Relaxed surfaces of Y2C (R-3m)

Miller indices refer to the conventional cell with roughly a = 3.6 Å, c = 18.0 Å. A slab's termination, or an adsorbate's site, needn't be the most stable one. Unless it was free, the lattice is the bulk crystal's, which may come from another functional.

A (0001) slab with H added as an adsorbate (6 C, 1 H and 12 Y atoms, net moment 5.5 μB), relaxed in RPBE with the first 9 atoms held:
19
Lattice="0 6.2505 0 -5.4131 3.1253 0 0 0 24.0985" pbc="T T F"
Y 0 0 6.385
Y -1.804 3.125 6.385
Y -3.609 6.251 6.385
C -3.609 2.084 7.673
C 0 2.084 7.673
C -1.804 5.209 7.673
Y -1.804 1.042 9.08
Y -3.609 4.167 9.08
Y 0 4.167 9.08
Y -3.609 2.084 12.519
Y 0 2.084 12.567
Y -1.804 5.209 12.567
C -1.815 1.048 13.91
C -3.609 4.155 13.91
C -5.403 7.298 13.91
Y -5.354 3.091 15.251
Y -1.864 3.091 15.251
Y -3.609 6.319 15.251
H -3.609 2.084 16.38

A (0001) slab with OH added as an adsorbate (6 C, 1 H, 1 O and 12 Y atoms, net moment 5.4 μB), relaxed in RPBE with the first 9 atoms held:
20
Lattice="0 6.2505 0 -5.4131 3.1253 0 0 0 24.0985" pbc="T T F"
Y 0 0 6.385
Y -1.804 3.125 6.385
Y -3.609 6.251 6.385
C -3.609 2.084 7.673
C 0 2.084 7.673
C -1.804 5.209 7.673
Y -1.804 1.042 9.08
Y -3.609 4.167 9.08
Y 0 4.167 9.08
Y -5.397 5.215 12.501
Y -3.593 2.089 12.573
Y -1.788 5.214 12.573
C -1.76 1.064 13.908
C -3.619 4.189 13.908
C -5.396 7.266 13.907
Y -1.719 3.092 15.257
Y -5.396 3.21 15.257
Y -3.66 6.217 15.257
O -5.396 5.214 16.587
H -5.395 5.215 17.556

A (10-11) slab (4 C and 8 Y atoms, net moment 2.4 μB), relaxed in r2SCAN+rVV10:
12
Lattice="3.6087 0 0 -1.8044 6.1921 0 0 0 26.1446" pbc="T T F"
Y 0 4.609 7.765
C 1.804 5.921 8.579
Y 1.804 1.356 9.181
Y 1.804 5.128 10.808
C 1.804 0.488 11.539
Y 0 1.991 12.294
Y 0 5.778 13.85
C 0 1.089 14.606
Y 1.804 2.641 15.336
Y 0 0.221 16.963
C 1.804 1.849 17.566
Y 0 3.16 18.38

A (0 1 -1 11) slab (7 C and 14 Y atoms, net moment 3.5 μB), relaxed in r2SCAN+rVV10:
21
Lattice="3.6087 0 0 1.8044 12.9835 0 0 0 27.4628" pbc="T T F"
Y 3.609 2.465 7.985
Y 3.609 12.518 9.136
C 1.804 1.912 9.326
Y 1.804 9.716 10.54
C 1.804 12.217 10.797
Y 3.609 1.693 11.091
Y 3.609 6.908 12.052
C 3.609 9.398 12.178
Y 3.609 11.88 12.476
Y 1.804 4.176 13.61
C 1.804 6.658 13.731
Y 1.804 9.141 13.853
Y 3.609 1.437 14.987
C 3.609 3.919 15.285
Y 3.609 6.408 15.411
Y 3.609 11.624 16.372
C 1.804 1.1 16.665
Y 1.804 3.601 16.923
C 1.804 11.405 18.136
Y 3.609 0.799 18.327
Y 3.609 10.852 19.478

A (20-25) slab (8 C and 16 Y atoms, net moment 3.7 μB), relaxed in r2SCAN+rVV10:
24
Lattice="3.6087 0 0 -1.8044 13.2724 0 0 0 26.2244" pbc="T T F"
Y 0 4.4 7.826
C 1.804 5.886 8.313
Y 0 7.565 8.623
Y 0 11.574 9.097
C 1.804 13.032 9.625
Y 1.804 1.488 9.842
Y 1.804 5.553 10.673
C 0 7.232 11.016
Y 1.804 8.892 11.419
Y 1.804 12.799 11.979
C 1.804 1.186 12.351
Y 0 2.822 12.741
Y 0 6.881 13.483
C 1.804 8.517 13.873
Y 0 10.176 14.246
Y 1.804 0.811 14.805
C 0 2.47 15.208
Y 1.804 4.15 15.552
Y 1.804 8.215 16.382
C 0 9.942 16.599
Y 1.804 11.4 17.127
Y 0 2.138 17.601
C 1.804 3.816 17.911
Y 0 5.303 18.399

A (01-18) slab (6 C and 12 Y atoms, net moment 3.3 μB), relaxed in r2SCAN+rVV10:
18
Lattice="3.6087 0 0 0 10.3302 0 0 0 27.9286" pbc="T T F"
Y 0 3.139 7.977
C 1.804 2.755 9.375
Y 1.804 0.365 9.498
Y 0 2.769 11.15
C 0 0.296 11.173
Y 0 8.107 11.303
Y 1.804 0.198 12.898
C 1.804 8.029 12.94
Y 1.804 5.56 13.247
Y 0 8.026 14.682
Y 0 3.058 15.03
C 0 5.557 14.989
Y 1.804 5.479 16.626
Y 1.804 0.486 16.779
C 1.804 2.959 16.755
Y 0 2.891 18.43
C 0 0.501 18.553
Y 1.804 0.116 19.952

A (1 1 -2 12) slab (9 C and 18 Y atoms, net moment 5.9 μB), relaxed in r2SCAN+rVV10:
27
Lattice="6.2505 0 0 2.0835 9.4524 0 0 0 26.6697" pbc="T T F"
Y 6.458 3.295 7.802
Y 3.139 1.652 8.846
C 2.112 3.664 8.935
Y 3.97 4.834 9.503
C 5.231 2.669 9.725
Y 6.277 0.357 9.966
C 2.072 1.129 11.007
Y 1.018 3.448 10.958
Y 5.207 8.364 11.155
Y 4.162 2.068 11.987
C 7.286 9.253 12.114
Y 2.097 7.009 12.336
Y 1.055 0.676 13.196
C 4.167 7.883 13.335
Y 5.195 5.637 13.473
Y 6.237 8.757 14.333
C 7.298 6.512 14.555
Y 2.089 4.245 14.683
Y 3.127 7.401 15.515
Y 5.232 2.866 15.711
C 4.178 5.184 15.663
Y 6.224 5.957 16.704
C 1.02 3.645 16.945
Y 2.28 1.479 17.166
C 4.139 2.65 17.735
Y 3.111 4.662 17.824
Y 6.043 3.019 18.867

A (01-15) slab (5 C and 10 Y atoms, net moment 3.7 μB), relaxed in r2SCAN+rVV10:
15
Lattice="3.6087 0 0 1.8044 8.0242 0 0 0 28.1356" pbc="T T F"
Y 3.609 3.778 7.816
C 1.804 3.836 9.273
Y 1.804 1.569 10.023
Y 3.609 4.331 10.979
C 3.609 1.944 11.65
Y 1.804 7.58 12.428
Y 1.804 2.296 13.359
C 3.609 7.934 14.068
Y 3.609 5.547 14.777
Y 3.609 0.263 15.708
C 1.804 5.898 16.486
Y 1.804 3.512 17.156
Y 3.609 6.274 18.112
C 3.609 4.007 18.863
Y 1.804 4.065 20.319

A (31-42) slab (12 C and 24 Y atoms, net moment 7.3 μB), relaxed in r2SCAN+rVV10:
36
Lattice="6.4496 0 0 2.4112 12.369 0 0 0 25.69" pbc="T T F"
Y 4.74 1.508 7.736
C 6.407 0.173 8.497
Y 4.071 11.027 8.473
Y 3.561 4.801 8.564
C 5.307 3.312 9.098
Y 2.465 8.077 9.386
Y 0.966 1.988 9.492
C 4.254 6.583 9.918
Y 6.321 5.239 10.238
Y 7.835 11.563 10.322
C 3.355 9.988 10.503
Y 5.297 8.514 11.038
Y 4.503 2.515 11.205
C 6.473 1.092 11.701
Y 4.325 11.934 11.937
Y 3.447 5.818 12.01
C 5.468 4.396 12.463
Y 2.455 9.192 12.763
Y 0.965 2.98 12.927
C 4.403 7.777 13.227
Y 6.423 6.354 13.68
Y 5.545 0.238 13.753
C 3.398 11.08 13.989
Y 5.368 9.657 14.485
Y 4.573 3.658 14.652
C 6.516 2.184 15.187
Y 2.035 0.609 15.368
Y 3.55 6.934 15.452
C 5.616 5.589 15.772
Y 2.455 10.185 16.198
Y 0.956 4.095 16.304
C 4.563 8.86 16.592
Y 6.309 7.372 17.126
Y 5.8 1.146 17.217
C 3.463 12 17.193
Y 5.13 10.665 17.954

A (13-41) slab (12 C and 24 Y atoms, net moment 5.1 μB), relaxed in r2SCAN+rVV10:
36
Lattice="8.2246 0 0 -0.4843 9.6672 0 0 0 26.1053" pbc="T T F"
Y 3.748 3.324 7.777
Y 1.216 5.744 8.59
C 5.741 2.719 8.674
Y 7.969 2.105 8.84
C 3.369 5.064 9.276
Y 7.082 8.294 9.377
Y 5.776 4.663 9.911
C 0.993 7.532 10.096
Y 5.096 1.272 10.318
C 7.494 0.601 10.697
Y 3.362 7.075 10.651
Y 2.728 3.782 11.192
Y 1.066 9.639 11.409
C 5.062 3.246 11.901
Y 0.337 6.338 12.031
Y 7.385 2.608 12.366
C 2.687 5.763 12.671
Y 6.237 8.939 12.739
Y 4.978 5.205 13.366
C 0.303 8.381 13.434
Y 4.314 1.869 13.739
Y 2.653 7.806 14.075
C 6.637 1.231 14.204
Y 1.924 4.506 14.696
Y 0.746 0.694 14.913
C 4.205 3.876 15.408
Y 7.853 7.069 15.454
Y 6.603 3.205 15.787
C 1.997 6.612 16.009
Y 5.438 9.481 16.194
Y 4.132 5.85 16.729
C -0.379 9.08 16.829
Y 3.73 2.372 17.265
C 5.958 1.758 17.431
Y 1.774 8.4 17.515
Y 7.951 1.153 18.328

A (1 2 -3 14) slab (12 C and 24 Y atoms, net moment 3.8 μB), relaxed in r2SCAN+rVV10:
36
Lattice="8.2246 0 0 0 9.5479 0 0 0 27.3257" pbc="T T F"
Y 2.836 3.226 8.631
Y 5.03 0.148 8.683
Y 2.125 6.938 9.418
C 4.316 7.662 9.415
C 3.462 1.378 9.838
Y 5.121 5.6 9.857
Y 1.18 0.687 10.334
C 2.822 4.765 10.417
Y 0.412 4.092 11.129
Y 4.114 8.844 11.397
C 1.797 8.174 11.481
Y 3.494 2.75 11.81
Y 7.762 7.494 12.012
C 1.094 2.046 12.304
Y 2.651 6.101 12.607
Y 6.985 1.376 12.939
C 0.366 5.457 13.195
Y 1.758 9.528 13.627
Y 6.29 4.794 13.699
C 7.681 8.865 14.13
Y 1.063 3.398 14.386
Y 5.397 8.221 14.719
C 6.954 2.728 15.022
Y 0.285 6.828 15.314
Y 4.553 2.023 15.516
C 6.25 6.148 15.845
Y 3.933 5.478 15.929
Y 7.636 0.682 16.197
C 5.226 0.009 16.909
Y 6.867 4.087 16.992
C 4.585 3.396 17.488
Y 2.927 8.722 17.468
C 3.732 6.659 17.911
Y 5.923 7.384 17.908
Y 3.018 4.626 18.643
Y 5.211 1.548 18.695

A (13-44) slab (12 C and 24 Y atoms, net moment 6.7 μB), relaxed in r2SCAN+rVV10:
36
Lattice="7.3906 0 0 -0.3421 10.937 0 0 0 26.3029" pbc="T T F"
Y 3.259 2.712 7.808
Y 1.406 10.425 8.606
C 3.444 4.697 8.839
Y 3.549 6.983 9.158
C 1.949 1.702 9.406
Y 7.107 7.429 9.412
C -0.081 9.663 10.219
Y 1.755 4.107 10.295
Y 5.209 4.333 10.271
C 5.287 6.784 10.828
Y 0.122 1.077 10.916
Y 3.519 1.326 11.171
Y 5.412 9.083 11.718
C 3.525 3.661 12.012
Y 1.451 9.216 11.975
Y 3.563 6.036 12.664
Y 7.003 6.234 12.681
C 1.782 0.669 12.769
C 7.028 8.537 13.534
Y 1.807 2.972 13.622
Y 5.247 3.17 13.639
C 5.285 5.545 14.291
Y 7.018 10.927 14.327
Y 3.399 0.123 14.585
Y 5.291 7.88 15.132
Y 1.298 8.129 15.387
C 3.523 2.422 15.475
Y 3.601 4.873 16.032
Y 7.055 5.099 16.008
C 1.159 10.48 16.084
Y 1.703 1.777 16.891
C 6.862 7.504 16.897
Y 5.261 2.223 17.145
C 5.367 4.509 17.464
Y 7.063 9.718 17.697
Y 5.551 6.494 18.495

A (12-32) slab (9 C and 18 Y atoms, net moment 2.9 μB), relaxed in r2SCAN+rVV10:
27
Lattice="7.3906 0 0 -2.1042 7.9508 0 0 0 25.7965" pbc="T T F"
Y 3.138 2.867 7.746
C 3.387 4.965 8.588
Y 3.495 7.273 8.716
Y -0.398 7.746 8.867
C 1.844 2.082 9.484
Y 5.16 4.703 10.022
Y 1.718 4.52 10.115
C 5.243 7.205 10.386
Y 0.058 1.621 11.07
Y 3.483 1.806 11.189
C 3.521 4.211 11.851
Y 3.557 6.631 12.289
Y -0.422 6.839 12.258
C 1.762 1.285 12.898
Y 1.842 3.683 13.539
Y 5.254 3.891 13.508
C 5.289 6.311 13.946
Y 0.042 0.765 14.608
Y 3.466 0.949 14.727
C 3.567 3.316 15.411
Y -0.298 6.002 15.681
Y 3.651 5.819 15.775
C 1.68 0.489 16.312
Y 1.818 2.776 16.93
Y 5.316 3.248 17.081
C 5.424 5.556 17.208
Y -1.718 7.655 18.051

A (21-31) slab (9 C and 18 Y atoms, net moment 5.3 μB), relaxed in r2SCAN+rVV10:
27
Lattice="6.4496 0 0 -3.0288 9.0547 0 0 0 25.3435" pbc="T T F"
Y 4.82 1.544 7.687
Y -1.286 7.711 8.223
C 0.013 0.131 8.351
Y 3.559 4.703 8.807
C 5.333 3.191 9.239
Y 0.994 1.831 9.547
C -2.034 6.471 10.132
Y 2.43 8.039 10.071
Y -0.09 4.981 10.559
Y 4.502 2.194 11.242
C 0.022 0.743 11.634
Y -1.091 8.267 11.766
Y 3.48 5.456 12.298
C -1.01 3.977 12.672
Y 0.95 2.498 13.046
Y 2.492 8.742 13.578
C -2.041 7.211 13.71
Y -0.072 5.76 14.101
Y 4.52 2.973 14.784
C 0.015 1.483 15.211
Y -1.028 8.97 15.273
Y 3.437 6.123 15.796
C -0.903 4.763 16.104
Y 0.871 3.251 16.537
C -2.032 7.823 16.992
Y 5.716 0.243 17.121
Y -0.39 6.41 17.657

A (01-12) slab (6 C and 12 Y atoms, net moment 0.6 μB), relaxed in r2SCAN+rVV10:
18
Lattice="3.6087 0 0 0 6.4496 0 0 0 32.927" pbc="T T F"
Y 0 3.419 7.812
C 1.804 4.405 8.922
Y 0 5.756 10.08
Y 1.804 2.895 10.757
C 0 4.081 11.96
Y 1.804 5.176 13.269
Y 0 2.3 13.672
C 1.804 3.342 14.968
Y 0 4.365 16.323
Y 1.804 1.467 16.604
C 0 2.49 17.959
Y 1.804 3.532 19.255
Y 0 0.656 19.658
C 1.804 1.751 20.967
Y 0 2.937 22.17
Y 1.804 0.076 22.847
C 0 1.427 24.005
Y 1.804 2.413 25.115

A (11-23) slab (6 C and 12 Y atoms, net moment 1.6 μB), relaxed in r2SCAN+rVV10:
18
Lattice="6.2505 0 0 -1.0418 6.3649 0 0 0 24.7123" pbc="T T F"
Y 0.182 4.731 7.686
Y 5.032 0.647 8.326
C 2.091 5.713 8.414
Y 3.172 3.994 9.451
C 5.218 5.387 9.626
Y 2.065 0.3 10.221
Y 0.013 3.556 11.075
C 2.088 4.795 11.604
Y 4.146 6.139 11.832
Y 3.146 3.01 12.881
C 5.204 4.354 13.109
Y 1.029 5.593 13.637
Y 0.018 2.484 14.491
C 2.074 3.762 15.086
Y 4.121 5.155 15.261
C 5.202 3.437 16.299
Y 3.302 2.137 16.386
Y 0.86 4.418 17.026

A (1 2 -3 11) slab (11 C and 22 Y atoms, net moment 4 μB), relaxed in r2SCAN+rVV10:
33
Lattice="8.2246 0 0 3.9586 8.6886 0 0 0 27.1283" pbc="T T F"
Y 8.966 6.63 8.447
Y 4.301 1.612 8.719
C 7.612 4.985 9.268
Y 5.322 5.202 9.567
Y 7.549 2.765 9.734
C 8.227 8.292 9.817
C 5.169 2.904 10.484
Y 5.963 8.539 10.6
Y 8.143 6 11.278
Y 2.774 3.234 11.467
C 5.781 6.335 11.673
Y 5.09 0.702 11.791
Y 3.499 6.629 12.48
C 2.749 1.022 12.575
Y 5.782 4.086 12.709
Y 8.652 1.362 13.334
C 3.474 4.413 13.564
Y 6.521 7.463 13.794
Y 9.391 4.74 14.42
Y 3.45 2.196 14.648
C 4.2 7.803 14.553
Y 10.083 8.123 15.337
C 1.168 2.49 15.455
Y 4.174 5.591 15.661
Y 7.03 2.825 15.85
Y 0.986 0.286 16.528
C 10.004 5.921 16.644
C 6.947 0.533 17.312
Y 7.624 6.06 17.395
Y 9.851 3.623 17.561
C 7.561 3.841 17.86
Y 10.872 7.213 18.41
Y 6.207 2.195 18.682
